Relaxed structures: Cmcm CaTi2O4(001) on F-43m BP(100)

4 cells of CaTi2O4(001) on 6 of BP(100), with [100] along [01-1]; the film is strained by +4.3% and −1.0% in the plane and −0.8% along its normal. The learned potential PET-MAD placed the film on the substrate, for up to three pairs of terminations. DFT then relaxed up to 6 Å on each side of the interface, with the rest of the substrate held and the rest of the film rigid, and the same atoms of each slab alone.

The interface (60 B, 12 Ca, 48 O, 60 P and 24 Ti atoms), relaxed in r2SCAN+rVV10:
204
Lattice="0 6.4021 0 -9.6031 -3.201 0 0 0 50.4" pbc="T T F"
B -6.408 -0.004 7.115
B -3.207 3.197 7.115
B -0.006 6.398 7.115
P -6.4 -1.749 7.393
P -9.601 1.452 7.393
P -3.199 1.452 7.393
P -6.403 1.741 7.39
P -0.001 1.741 7.39
P -3.202 4.942 7.39
B -8.003 -1.602 8.586
B -4.799 -1.599 8.588
B -8 1.602 8.588
B -4.802 1.599 8.586
B -1.598 1.602 8.588
B -1.601 4.8 8.586
P -8.004 0 9.73
P -4.797 0 9.731
P -1.602 0 9.73
P -7.998 3.201 9.731
P -4.803 3.201 9.73
P -1.596 3.201 9.731
B -9.602 0.001 10.856
B -6.402 0 10.856
B -3.2 0.001 10.856
B 0 0 10.856
B -6.401 3.202 10.856
B -3.201 3.201 10.856
P -6.402 -1.601 11.987
P -6.402 1.6 11.987
P -3.201 1.601 11.987
P 0 1.601 11.987
P -3.201 4.802 11.987
P 0 4.802 11.987
B -8.003 -1.601 13.118
B -4.802 -1.6 13.118
B -8.003 1.6 13.118
B -4.802 1.601 13.118
B -1.601 1.601 13.118
B -1.601 4.802 13.118
P -8.003 0 14.25
P -4.802 0 14.25
P -1.601 0 14.25
P -8.003 3.201 14.25
P -4.802 3.201 14.25
P -1.601 3.201 14.25
B -6.402 0 15.382
B -3.201 0 15.382
B 0 0 15.382
B -6.402 3.201 15.382
B -3.201 3.201 15.382
B 0 3.201 15.382
P -6.402 -1.601 16.514
P -6.402 1.6 16.514
P -3.201 1.601 16.514
P 0 1.601 16.514
P -3.201 4.802 16.514
P 0 4.802 16.514
B -8.003 -1.601 17.645
B -4.802 -1.601 17.645
B -8.003 1.6 17.645
B -4.802 1.601 17.645
B -1.601 1.601 17.645
B -1.601 4.802 17.645
P -8.003 0 18.777
P -4.802 0 18.777
P -1.601 0 18.777
P -8.003 3.201 18.777
P -4.802 3.201 18.777
P -1.601 3.201 18.777
B -6.402 0 19.909
B -3.201 0 19.909
B 0 0 19.909
B -6.402 3.201 19.909
B -3.201 3.201 19.909
B 0 3.201 19.909
P -6.402 -1.601 21.041
P -6.402 1.6 21.041
P -3.201 1.601 21.041
P 0 1.601 21.041
P -3.201 4.802 21.041
P 0 4.802 21.041
B -8.003 -1.601 22.172
B -4.802 -1.601 22.172
B -8.003 1.6 22.172
B -4.802 1.601 22.172
B -1.601 1.601 22.172
B -1.601 4.802 22.172
P -8.014 0.003 23.317
P -4.788 -0.001 23.304
P -1.592 0.001 23.312
P -8.021 3.199 23.297
P -4.792 3.202 23.296
P -1.596 3.203 23.311
B -6.394 -0.008 24.413
B -6.415 3.189 24.379
B -3.188 3.225 24.443
B -3.18 0.027 24.451
B -0.02 3.186 24.483
B -0.007 6.389 24.473
P -6.422 -1.64 25.497
P -6.385 1.615 25.511
P -3.18 1.641 25.588
P -0.021 1.574 25.635
P -3.183 4.836 25.58
P -0.001 4.788 25.631
B -4.847 -1.56 26.611
B -7.978 -1.714 26.692
B -7.934 1.514 26.686
B -4.801 1.705 26.664
B -1.633 1.617 26.814
B -1.623 4.845 26.808
P -5.031 0.077 27.654
P -7.789 -0.155 27.82
P -7.871 3.064 27.81
P -4.743 3.337 27.823
P -1.715 0.057 28.036
P -1.568 3.24 27.971
B -3.576 -0.251 28.721
B -9.409 0.287 28.737
B -6.285 3.333 28.899
O -3.755 -0.955 29.912
O -9.132 0.94 29.9
Ti -3.185 3.506 29.936
O -4.052 1.905 29.989
O -8.945 -2.177 30.16
Ti -7.782 2.692 30.221
Ti -7.461 -0.852 30.413
Ti -2.575 0.705 30.582
O -6.443 0.74 31.119
O -1.643 2.5 31.142
O -1.543 5.602 31.388
Ti -5.278 2.274 31.517
O -6.547 3.972 31.476
Ti -5.149 -0.908 31.652
Ti -0.354 0.871 31.724
O -3.926 3.837 31.843
Ti -0.404 4.071 31.751
O -8.631 -0.624 32.101
O -3.815 0.68 32.117
O -8.667 2.333 32.096
Ca -2.8 2.394 33.428
Ca -7.478 -2.422 33.522
O -5.718 -0.829 33.524
Ca -2.698 -0.81 33.497
Ca -7.447 0.792 33.481
O -5.713 2.341 33.523
O -1.002 0.854 33.593
O -1.013 3.971 33.56
O -8.584 -0.808 34.935
O -3.782 0.792 34.935
O -8.584 2.393 34.935
O -3.782 3.993 34.935
Ti -5.162 -0.813 35.379
Ti -0.36 0.787 35.379
Ti -5.162 2.388 35.379
Ti -0.36 3.988 35.379
O -6.35 0.777 35.995
O -1.549 2.378 35.995
O -6.35 3.978 35.995
O -1.549 5.579 35.995
Ti -7.541 -0.832 36.615
Ti -2.739 0.768 36.615
Ti -7.541 2.369 36.615
Ti -2.739 3.97 36.615
O -8.916 -2.435 37.058
O -4.114 -0.834 37.058
O -8.916 0.766 37.058
O -4.114 2.367 37.058
O -6.936 -0.822 38.484
Ca -5.209 0.771 38.484
O -2.134 0.779 38.484
O -6.936 2.38 38.484
Ca -0.408 2.372 38.484
Ca -5.209 3.972 38.484
O -2.134 3.98 38.484
Ca -0.408 5.573 38.484
O -8.904 -2.425 39.898
O -4.103 -0.825 39.898
O -8.904 0.776 39.898
O -4.103 2.376 39.898
Ti -7.551 -0.828 40.316
Ti -2.75 0.773 40.316
Ti -7.551 2.373 40.316
Ti -2.75 3.974 40.316
O -6.356 0.774 40.936
O -1.554 2.374 40.936
O -6.356 3.975 40.936
O -1.554 5.575 40.936
Ti -5.176 -0.827 41.599
Ti -0.374 0.774 41.599
Ti -5.176 2.374 41.599
Ti -0.374 3.975 41.599
O -8.588 -0.826 42.058
O -3.786 0.774 42.058
O -8.588 2.375 42.058
O -3.786 3.975 42.058
Ca -7.373 -2.426 43.253
O -5.866 -0.827 43.315
Ca -2.572 -0.826 43.253
Ca -7.373 0.775 43.253
O -1.065 0.774 43.315
O -5.866 2.374 43.315
Ca -2.572 2.375 43.253
O -1.065 3.975 43.315

The strained slab of Cmcm CaTi2O4(001) alone (12 Ca, 48 O and 24 Ti atoms), relaxed in r2SCAN+rVV10:
84
Lattice="0 6.4021 0 -9.6031 -3.201 0 0 0 26.88" pbc="T T F"
O -8.826 -2.399 6.801
O -4.024 -0.798 6.801
O -8.826 0.802 6.801
O -4.024 2.403 6.801
Ti -7.702 -0.798 7.353
Ti -2.901 0.803 7.353
Ti -7.702 2.403 7.353
Ti -2.901 4.004 7.353
O -6.445 0.802 7.92
O -1.643 2.403 7.92
O -6.445 4.003 7.92
O -1.643 5.604 7.92
Ti -5.246 -0.798 8.373
Ti -0.444 0.803 8.373
Ti -5.246 2.403 8.373
Ti -0.444 4.004 8.373
O -8.645 -0.798 8.937
O -3.843 0.803 8.937
O -8.645 2.403 8.937
O -3.843 4.004 8.937
Ca -7.501 -2.398 10.311
O -5.788 -0.798 10.293
Ca -2.699 -0.797 10.311
Ca -7.501 0.803 10.311
O -0.986 0.802 10.293
O -5.788 2.403 10.293
Ca -2.699 2.404 10.311
O -0.986 4.003 10.293
O -8.607 -0.791 11.702
O -3.805 0.809 11.702
O -8.607 2.41 11.702
O -3.805 4.01 11.702
Ti -5.185 -0.796 12.145
Ti -0.383 0.804 12.145
Ti -5.185 2.405 12.145
Ti -0.383 4.005 12.145
O -6.373 0.794 12.762
O -1.572 2.395 12.762
O -6.373 3.995 12.762
O -1.572 5.596 12.762
Ti -7.564 -0.815 13.381
Ti -2.762 0.785 13.381
Ti -7.564 2.386 13.381
Ti -2.762 3.986 13.381
O -8.939 -2.418 13.824
O -4.137 -0.817 13.824
O -8.939 0.783 13.824
O -4.137 2.384 13.824
O -6.959 -0.805 15.25
O -2.157 0.796 15.25
O -6.959 2.397 15.25
O -2.157 3.997 15.25
Ca -5.232 0.788 15.251
Ca -0.431 2.389 15.251
Ca -5.232 3.989 15.251
Ca -0.431 5.59 15.251
O -8.927 -2.408 16.664
O -4.126 -0.808 16.664
O -8.927 0.793 16.664
O -4.126 2.393 16.664
Ti -7.574 -0.811 17.082
Ti -2.773 0.79 17.082
Ti -7.574 2.39 17.082
Ti -2.773 3.991 17.082
O -6.379 0.791 17.702
O -1.577 2.391 17.702
O -6.379 3.992 17.702
O -1.577 5.592 17.702
Ti -5.199 -0.81 18.366
Ti -0.397 0.791 18.366
Ti -5.199 2.391 18.366
Ti -0.397 3.992 18.366
O -8.611 -0.809 18.824
O -3.809 0.791 18.824
O -8.611 2.392 18.824
O -3.809 3.992 18.824
Ca -7.396 -2.409 20.02
Ca -2.595 -0.809 20.02
Ca -7.396 0.792 20.02
Ca -2.595 2.392 20.02
O -5.889 -0.81 20.082
O -1.087 0.791 20.082
O -5.889 2.391 20.082
O -1.087 3.992 20.082

The interface (60 B, 12 Ca, 48 O, 60 P and 24 Ti atoms), relaxed in r2SCAN+rVV10:
204
Lattice="0 6.4021 0 -9.6031 -3.201 0 0 0 53.76" pbc="T T F"
P -6.401 -1.608 7.439
P -3.2 1.593 7.439
P 0.001 4.794 7.439
B -7.53 -1.601 8.909
B -5.274 -1.599 8.912
B -8.475 1.602 8.912
B -4.329 1.6 8.909
B -2.072 1.602 8.912
B -1.128 4.801 8.909
P -8.001 0 9.886
P -4.801 0 9.888
P -1.599 0 9.886
P -8.002 3.201 9.888
P -4.8 3.201 9.886
P -1.599 3.201 9.888
B -9.602 -3.157 11.042
B -9.602 -0.045 11.043
B -6.401 0.044 11.042
B -3.2 -0.045 11.043
B -6.401 3.156 11.043
B -3.2 3.245 11.042
P -6.401 -1.601 12.155
P -6.402 1.599 12.193
P -3.2 1.6 12.155
P 0 1.599 12.193
P -3.201 4.801 12.193
P 0.001 4.801 12.155
B -8.003 -1.601 13.305
B -4.802 -1.6 13.305
B -8.003 1.6 13.305
B -4.802 1.601 13.305
B -1.601 1.601 13.305
B -1.601 4.802 13.305
P -8.003 0 14.437
P -4.802 0 14.437
P -1.601 0 14.437
P -8.003 3.201 14.437
P -4.802 3.201 14.437
P -1.601 3.201 14.437
B -6.402 0 15.569
B -3.201 0 15.569
B 0 0 15.569
B -6.402 3.201 15.569
B -3.201 3.201 15.569
B 0 3.201 15.569
P -6.402 -1.601 16.701
P -6.402 1.6 16.701
P -3.201 1.601 16.701
P 0 1.601 16.701
P -3.201 4.802 16.701
P 0 4.802 16.701
B -8.003 -1.601 17.832
B -4.802 -1.601 17.832
B -8.003 1.6 17.832
B -4.802 1.601 17.832
B -1.601 1.601 17.832
B -1.601 4.802 17.832
P -8.003 0 18.964
P -4.802 0 18.964
P -1.601 0 18.964
P -8.003 3.201 18.964
P -4.802 3.201 18.964
P -1.601 3.201 18.964
B -6.402 0 20.096
B -3.201 0 20.096
B 0 0 20.096
B -6.402 3.201 20.096
B -3.201 3.201 20.096
B 0 3.201 20.096
P -6.402 -1.601 21.227
P -6.402 1.6 21.227
P -3.201 1.601 21.227
P 0 1.601 21.227
P -3.201 4.802 21.227
P 0 4.802 21.227
B -8.003 -1.601 22.359
B -4.802 -1.601 22.359
B -8.003 1.6 22.359
B -4.802 1.601 22.359
B -1.601 1.601 22.359
B -1.601 4.802 22.359
P -8.003 0 23.491
P -4.802 0 23.491
P -1.601 0 23.491
P -8.003 3.201 23.491
P -4.802 3.201 23.491
P -1.601 3.201 23.491
B -9.596 -3.186 24.625
B -9.596 -0.011 24.627
B -6.406 0.019 24.621
B -3.206 -0.007 24.618
B -6.404 3.186 24.621
B -3.206 3.212 24.62
P -6.401 -1.598 25.701
P -9.591 1.605 25.727
P -3.219 1.601 25.729
P -6.413 1.604 25.81
P -0.002 1.601 25.796
P -3.186 4.807 25.766
B -4.843 -1.595 26.834
B -7.922 -1.592 26.886
B -8.066 1.605 26.939
B -4.775 1.601 26.926
B -1.679 1.602 26.884
B -1.533 4.809 26.87
P -4.779 -0.058 28.043
P -1.601 0 28.039
P -1.602 3.214 28.021
P -4.77 3.266 28.03
P -8.011 -0.026 28.083
P -8.004 3.246 28.093
B -3.177 -0.593 29.01
B -6.375 0.406 29.012
B -0.05 0.691 29.002
B -0.043 2.556 28.972
B -6.348 2.789 28.998
B -3.176 3.789 29.001
P -5.985 1.586 30.447
P -0.462 1.667 30.613
P -3.095 4.789 30.628
Ca -3.216 1.635 31.46
Ca -8.059 3.217 31.588
Ca -4.749 -1.556 32.983
Ca -9.492 -0.057 32.967
O -7.685 -1.572 33.097
O -3.203 0.105 33.167
O -8.03 1.639 33.158
O -3.169 3.143 33.184
O -5.894 0.029 34.442
O -1.074 1.627 34.411
O -5.894 3.203 34.427
O -1.115 4.781 34.417
Ti -2.313 0.029 34.656
Ti -7.118 1.628 34.663
Ti -7.288 -1.617 34.844
Ti -2.505 3.192 34.812
O -8.415 0.036 35.491
O -3.625 4.858 35.488
O -3.54 1.562 35.63
O -8.358 3.166 35.602
Ti -4.847 0.062 36.048
Ti -0.065 4.828 36.041
Ti -0.05 1.588 36.062
Ti -4.851 3.178 36.064
O -6.158 -1.568 36.523
O -1.345 -0.024 36.509
O -6.161 1.585 36.521
O -1.352 3.235 36.537
O -9.028 -1.591 37.911
Ca -7.301 0.002 37.911
O -4.226 0.009 37.911
O -9.028 1.61 37.911
Ca -2.5 1.602 37.911
Ca -7.301 3.203 37.911
O -4.226 3.21 37.911
Ca -2.5 4.803 37.911
O -6.207 -1.603 39.338
O -1.405 -0.002 39.338
O -6.207 1.598 39.338
O -1.405 3.199 39.338
Ti -4.833 -0.005 39.782
Ti -0.032 1.596 39.782
Ti -4.833 3.197 39.782
Ti -0.032 4.797 39.782
O -8.442 0.007 40.399
O -3.64 1.607 40.399
O -8.442 3.208 40.399
O -3.64 4.809 40.399
Ti -7.256 -1.583 41.017
Ti -2.454 0.018 41.017
Ti -7.256 1.618 41.017
Ti -2.454 3.218 41.017
O -5.875 0.024 41.46
O -1.073 1.624 41.46
O -5.875 3.225 41.46
O -1.073 4.825 41.46
Ca -9.565 -3.183 42.85
Ca -4.763 -1.583 42.85
Ca -9.565 0.018 42.85
Ca -4.763 1.618 42.85
O -7.854 -1.586 42.875
O -3.053 0.015 42.875
O -7.854 1.615 42.875
O -3.053 3.216 42.875
O -5.919 0.016 44.218
O -1.118 1.616 44.218
O -5.919 3.217 44.218
O -1.118 4.817 44.218
Ti -7.306 -1.585 44.782
Ti -2.504 0.015 44.782
Ti -7.306 1.616 44.782
Ti -2.504 3.216 44.782
O -8.524 0.018 45.276
O -3.722 1.618 45.276
O -8.524 3.219 45.276
O -3.722 4.819 45.276
Ti -4.994 0.018 45.803
Ti -0.193 1.618 45.803
Ti -4.994 3.219 45.803
Ti -0.193 4.819 45.803
O -6.105 -1.582 46.364
O -1.304 0.018 46.364
O -6.105 1.619 46.364
O -1.304 3.219 46.364

The strained slab of Cmcm CaTi2O4(001) alone (12 Ca, 48 O and 24 Ti atoms), relaxed in r2SCAN+rVV10:
84
Lattice="0 6.4021 0 -9.6031 -3.201 0 0 0 26.88" pbc="T T F"
Ca -9.51 -3.169 6.843
O -7.985 -1.569 6.804
Ca -4.708 -1.569 6.843
Ca -9.51 0.032 6.843
O -3.183 0.032 6.804
O -7.985 1.632 6.804
Ca -4.708 1.632 6.843
O -3.183 3.233 6.804
O -5.902 0.032 8.057
O -1.101 1.633 8.057
O -5.902 3.233 8.057
O -1.101 4.834 8.057
Ti -7.303 -1.569 8.518
Ti -2.502 0.032 8.518
Ti -7.303 1.632 8.518
Ti -2.502 3.233 8.518
O -8.467 0.032 9.188
O -3.665 1.632 9.188
O -8.467 3.233 9.188
O -3.665 4.833 9.188
Ti -4.853 0.032 9.787
Ti -0.051 1.633 9.787
Ti -4.853 3.233 9.787
Ti -0.051 4.834 9.787
O -6.205 -1.569 10.203
O -1.404 0.032 10.203
O -6.205 1.633 10.203
O -1.404 3.233 10.203
O -9.043 -1.565 11.628
Ca -7.317 0.028 11.629
O -4.242 0.036 11.628
O -9.043 1.636 11.628
Ca -2.515 1.628 11.629
Ca -7.317 3.229 11.629
O -4.242 3.237 11.628
Ca -2.515 4.829 11.629
O -6.222 -1.576 13.055
O -1.421 0.024 13.055
O -6.222 1.625 13.055
O -1.421 3.225 13.055
Ti -4.848 0.022 13.499
Ti -0.047 1.622 13.499
Ti -4.848 3.223 13.499
Ti -0.047 4.824 13.499
O -8.457 0.033 14.116
O -3.655 1.634 14.116
O -8.457 3.234 14.116
O -3.655 4.835 14.116
Ti -7.271 -1.557 14.735
Ti -2.47 0.044 14.735
Ti -7.271 1.644 14.735
Ti -2.47 3.245 14.735
O -5.89 0.05 15.178
O -1.088 1.651 15.178
O -5.89 3.251 15.178
O -1.088 4.851 15.178
Ca -9.58 -3.157 16.567
O -7.87 -1.56 16.593
Ca -4.778 -1.556 16.567
Ca -9.58 0.044 16.567
O -3.068 0.041 16.593
O -7.87 1.642 16.593
Ca -4.778 1.645 16.567
O -3.068 3.242 16.593
O -5.934 0.042 17.936
O -1.133 1.642 17.936
O -5.934 3.243 17.936
O -1.133 4.843 17.936
Ti -7.321 -1.559 18.5
Ti -2.519 0.042 18.5
Ti -7.321 1.642 18.5
Ti -2.519 3.243 18.5
O -8.539 0.044 18.994
O -3.737 1.645 18.994
O -8.539 3.245 18.994
O -3.737 4.846 18.994
Ti -5.009 0.044 19.52
Ti -0.208 1.645 19.52
Ti -5.009 3.245 19.52
Ti -0.208 4.846 19.52
O -6.12 -1.556 20.081
O -1.319 0.044 20.081
O -6.12 1.645 20.081
O -1.319 3.246 20.081

The interface (60 B, 12 Ca, 48 O, 60 P and 24 Ti atoms), relaxed in r2SCAN+rVV10:
204
Lattice="0 6.4021 0 -9.6031 -3.201 0 0 0 50.4" pbc="T T F"
B -6.408 -0.004 6.811
B -3.207 3.197 6.811
B -0.006 6.398 6.811
P -6.4 -1.749 7.089
P -9.601 1.452 7.089
P -3.199 1.452 7.089
P -6.403 1.741 7.086
P -0.001 1.741 7.086
P -3.202 4.942 7.086
B -8.003 -1.602 8.282
B -4.799 -1.599 8.284
B -8 1.602 8.284
B -4.802 1.599 8.282
B -1.598 1.602 8.284
B -1.601 4.8 8.282
P -8.004 0 9.426
P -4.797 0 9.428
P -1.602 0 9.426
P -7.998 3.201 9.428
P -4.803 3.201 9.426
P -1.596 3.201 9.428
B -9.602 0.001 10.553
B -6.402 0 10.552
B -3.2 0.001 10.553
B 0 0 10.552
B -6.401 3.202 10.553
B -3.201 3.201 10.552
P -6.402 -1.601 11.683
P -6.402 1.6 11.683
P -3.201 1.601 11.683
P 0 1.601 11.683
P -3.201 4.802 11.683
P 0 4.802 11.683
B -8.003 -1.601 12.815
B -4.802 -1.6 12.815
B -8.003 1.6 12.815
B -4.802 1.601 12.815
B -1.601 1.601 12.815
B -1.601 4.802 12.815
P -8.003 0 13.946
P -4.802 0 13.946
P -1.601 0 13.946
P -8.003 3.201 13.946
P -4.802 3.201 13.946
P -1.601 3.201 13.946
B -6.402 0 15.078
B -3.201 0 15.078
B 0 0 15.078
B -6.402 3.201 15.078
B -3.201 3.201 15.078
B 0 3.201 15.078
P -6.402 -1.601 16.21
P -6.402 1.6 16.21
P -3.201 1.601 16.21
P 0 1.601 16.21
P -3.201 4.802 16.21
P 0 4.802 16.21
B -8.003 -1.601 17.342
B -4.802 -1.601 17.342
B -8.003 1.6 17.342
B -4.802 1.601 17.342
B -1.601 1.601 17.342
B -1.601 4.802 17.342
P -8.003 0 18.473
P -4.802 0 18.473
P -1.601 0 18.473
P -8.003 3.201 18.473
P -4.802 3.201 18.473
P -1.601 3.201 18.473
B -6.402 0 19.605
B -3.201 0 19.605
B 0 0 19.605
B -6.402 3.201 19.605
B -3.201 3.201 19.605
B 0 3.201 19.605
P -6.402 -1.601 20.737
P -6.402 1.6 20.737
P -3.201 1.601 20.737
P 0 1.601 20.737
P -3.201 4.802 20.737
P 0 4.802 20.737
B -8.003 -1.601 21.868
B -4.802 -1.601 21.868
B -8.003 1.6 21.868
B -4.802 1.601 21.868
B -1.601 1.601 21.868
B -1.601 4.802 21.868
P -8.011 0 23.004
P -4.802 0 22.998
P -1.603 0 22.994
P -8.001 3.201 23.003
P -4.797 3.201 23.007
P -1.609 3.201 23.006
B -6.403 0.001 24.123
B -3.2 0 24.127
B -0.009 0.001 24.121
B -6.394 3.202 24.135
B -0.018 3.201 24.137
B -3.203 3.202 24.156
P -6.398 -1.591 25.261
P -6.399 1.593 25.26
P -3.196 1.584 25.281
P -0.024 1.589 25.262
P -3.195 4.819 25.282
P -0.024 4.814 25.261
B -8.012 -1.597 26.367
B -4.799 -1.551 26.412
B -8.013 1.599 26.369
B -4.8 1.554 26.408
B -1.613 1.56 26.442
B -1.613 4.842 26.442
P -8.122 3.203 27.549
B -9.591 -0.002 27.57
P -7.829 0.001 27.587
P -4.845 0.004 27.643
P -4.63 3.201 27.552
P -1.54 0 27.676
P -1.754 3.201 27.652
B -6.378 3.21 27.814
B -3.181 0.006 28.666
O -3.295 0.015 30.042
Ca -5.174 -1.601 30.11
Ca -5.146 1.637 30.123
Ca -9.515 3.219 30.109
Ca -9.541 0.017 30.276
O -7.978 -1.578 30.415
O -7.983 1.612 30.415
O -3.556 3.23 30.448
O -1.217 1.617 31.525
O -1.216 4.822 31.526
O -5.988 0.018 31.616
O -6.06 3.218 31.648
Ti -2.584 0.016 32.012
Ti -2.643 3.222 31.954
Ti -7.43 -1.602 32.123
Ti -7.428 1.637 32.12
O -3.738 1.607 32.747
O -8.56 0.018 32.792
O -8.571 3.219 32.809
O -3.736 4.832 32.757
Ti -4.947 0.018 33.281
Ti -0.211 1.636 33.288
Ti -4.964 3.22 33.3
Ti -0.21 4.803 33.289
O -1.564 0.018 33.668
O -1.528 3.219 33.71
O -6.29 -1.579 33.761
O -6.29 1.614 33.761
O -9.171 -1.579 35.143
Ca -7.445 0.014 35.143
O -4.37 0.021 35.143
O -9.171 1.622 35.143
Ca -2.643 1.614 35.143
Ca -7.445 3.215 35.143
O -4.37 3.223 35.143
Ca -2.643 4.815 35.143
O -6.35 -1.591 36.57
O -1.549 0.01 36.57
O -6.35 1.61 36.57
O -1.549 3.211 36.57
Ti -4.977 0.008 37.013
Ti -0.175 1.608 37.013
Ti -4.977 3.209 37.013
Ti -0.175 4.809 37.013
O -8.585 0.019 37.63
O -3.783 1.62 37.63
O -8.585 3.22 37.63
O -3.783 4.821 37.63
Ti -7.399 -1.571 38.249
Ti -2.598 0.03 38.249
Ti -7.399 1.63 38.249
Ti -2.598 3.231 38.249
O -6.018 0.036 38.692
O -1.216 1.636 38.692
O -6.018 3.237 38.692
O -1.216 4.837 38.692
O -7.998 -1.574 40.107
Ca -4.906 -1.571 40.082
O -3.196 0.027 40.107
Ca -0.105 0.03 40.082
O -7.998 1.627 40.107
Ca -4.906 1.63 40.082
O -3.196 3.228 40.107
Ca -0.105 3.231 40.082
O -6.062 0.028 41.45
O -1.261 1.628 41.45
O -6.062 3.229 41.45
O -1.261 4.829 41.45
Ti -7.449 -1.573 42.014
Ti -2.648 0.027 42.014
Ti -7.449 1.628 42.014
Ti -2.648 3.229 42.014
O -8.667 0.03 42.508
O -3.865 1.631 42.508
O -8.667 3.231 42.508
O -3.865 4.832 42.508
Ti -5.138 0.03 43.034
Ti -0.336 1.631 43.034
Ti -5.138 3.231 43.034
Ti -0.336 4.832 43.034
O -6.249 -1.57 43.596
O -1.447 0.03 43.596
O -6.249 1.631 43.596
O -1.447 3.231 43.596
